Relaxed crystal structures

BeGaAlO4 (Pnma), relaxed in r2SCAN:
{"group": "Pnma", "cell": {"a": 9.631, "b": 5.57, "c": 4.475}, "sites": [["Al", "4a", 0, 0, 0], ["Ga", "4c", 0.2749, 0.25, 0.9914], ["Be", "4c", 0.0899, 0.25, 0.4304], ["O", "4c", 0.0852, 0.25, 0.7809], ["O", "4c", 0.4358, 0.25, 0.2499], ["O", "8d", 0.1588, 0.019, 0.2553]]}

BeGaAlO4 (R-3), relaxed in r2SCAN:
{"group": "R-3", "cell": {"a": 13.271, "c": 8.834}, "sites": [["Be", "18f", 0.1938, 0.983, 0.747], ["Al", "18f", 0.1925, 0.9776, 0.4203], ["Ga", "18f", 0.1943, 0.9829, 0.085], ["O", "18f", 0.2129, 0.1156, 0.7431], ["O", "18f", 0.3263, 0.0024, 0.7484], ["O", "18f", 0.1261, 0.9204, 0.9025], ["O", "18f", 0.1202, 0.9095, 0.5904]]}

BeGaAlO4 (Imma), relaxed in r2SCAN:
{"group": "Imma", "cell": {"a": 5.552, "b": 5.515, "c": 7.829}, "sites": [["Be", "4e", 0, 0.25, 0.8722], ["Al", "4b", 0, 0, 0.5], ["Ga", "4c", 0.25, 0.25, 0.25], ["O", "8h", 0, 0.5002, 0.2568], ["O", "8i", 0.262, 0.25, -0.0004]]}
